Crystal record: YLu5Al2O2 (I4/mmm)

YLu5Al2O2 was modelled from Y3AlO (Pm-3m; itself a constructed crystal) by replacing 83.3% of the Y by Lu in an ordered pattern.

How was it computed?
r2SCAN: meta-GGA DFT, gave the structure
PBEsol: plane-wave DFT, relaxed for itself
MACE-MPA-0: machine-learned potential, relaxed for itself

Computing times, on virtual CPUs of a shared Intel Xeon server
Method | k-points | One run
r2SCAN | 7×7×7 | 2 min on 1 CPU
PBEsol | 7×7×7 | 85 s on 1 CPU
MACE-MPA-0 | n/a | under 1 s on 1 CPU
One run is the wall time to compute the 10-atom cell from scratch, at fixed geometry with those k-points, plus any analysis of its bands, orbitals and charges, which differs between methods.

The density of states is a broadened average over interpolated bands, and can be 20% or more from the value at the Fermi level itself.

Where are the atoms?
The crystal is tetragonal (I4/mmm). Its primitive cell in JSON:
{"lattice_angstrom": [[4.5696, 0.0, 4.5696], [0.0, 4.6652, 4.5696], [-4.5696, 0.0, 4.5696]], "species": ["O", "O", "Al", "Al", "Lu", "Lu", "Lu", "Lu", "Lu", "Y"], "fractional": [[0.2576, 0.4848, 0.7576], [0.7424, 0.5152, 0.2424], [0.0, 0.0, 0.0], [0.5, 0.0, 0.5], [0.0, 0.5, 0.0], [0.5, 0.5, 0.5], [0.5, 0.0, 0.0], [0.0, 0.5, 0.5], [0.5, 0.5, 0.0], [0.0, 0.0, 0.5]]}

What does the calculation predict?
Property | Method and value
Formation energy (eV/atom) | r2SCAN gives −1.428, PBEsol gives −1.366, MACE-MPA-0 gives −1.414
Volume per atom (Å³) | r2SCAN gives 19.48, PBEsol gives 19.04, MACE-MPA-0 gives 20.50
Bulk modulus (GPa) | PBEsol gives 96, MACE-MPA-0 gives 82
Density of states within 0.4 eV of E_F (states/eV per atom) | r2SCAN gives 0.59, PBEsol gives 0.58

It has no band gap in r2SCAN, and the states at the Fermi level are mainly Lu d.

What is known of its stability?
At 0 K, r2SCAN finds no imaginary vibration at the zone centre, though MACE-MPA-0 finds it unstable, with imaginary vibration in a supercell of 80 atoms (down to 26i cm⁻¹).